Relaxed point defects in Ag2CuSbTe4 (I-42m)

Each is one defect in a periodic cell, named by the atoms that it adds and removes. Nearby atoms may have rearranged, and its site needn't be the most stable one. Unless it was free, the lattice is the bulk crystal's, which may come from another functional.

One Te vacancy (Ag12Cu6Sb6Te23), relaxed in r2SCAN:
47
Lattice="3.1185 -9.3556 -6.4399 3.1185 9.3556 -6.4399 12.4741 24.9482 0" pbc="T T T"
Cu 12.428 12.394 -12.655
Te 11.037 11.037 -11.022
Te 5.947 -0.188 -10.719
Ag 6.438 2.4 -9.802
Ag 12.292 15.764 -9.821
Ag 9.365 6.169 -9.691
Ag 9.21 12.692 -9.702
Ag 15.549 18.885 -9.615
Ag 15.889 24.913 -9.29
Te 8.209 4.015 -8.381
Te 4.453 7.878 -8.053
Te 14.043 17.117 -8.075
Te 4.687 -4.464 -8.016
Te 7.82 11.012 -7.972
Te 10.912 14.097 -8.003
Te 14.158 23.158 -7.972
Te 10.66 7.868 -7.916
Te 4.625 1.819 -7.583
Cu 15.39 15.536 -6.711
Sb 6.193 6.267 -6.536
Cu 9.138 9.4 -6.416
Cu 9.696 15.643 -6.361
Sb 12.454 18.789 -6.44
Sb 12.446 24.923 -6.443
Cu 3.135 -3.227 -6.339
Sb 6.129 12.511 -6.251
Sb 12.58 12.602 -6.239
Cu 15.445 28.265 -6.228
Sb 6.24 0.032 -6.136
Te 7.965 14.28 -5.053
Te 10.751 10.846 -4.962
Te 4.415 4.924 -4.771
Te 7.472 8.117 -4.819
Te 10.788 23.274 -4.811
Te 14.036 26.644 -4.807
Te 4.472 -1.685 -4.713
Te 11.163 16.957 -4.691
Te 14.338 20.045 -4.744
Ag 5.458 9.668 -3.445
Ag 9.31 12.553 -3.338
Ag 12.521 21.612 -3.288
Ag 9.389 18.467 -3.154
Ag 3.057 0.095 -3.106
Ag 3.208 6.659 -2.966
Te 7.132 11.392 -2.007
Te 10.882 20.181 -1.508
Te 4.986 7.869 -1.21
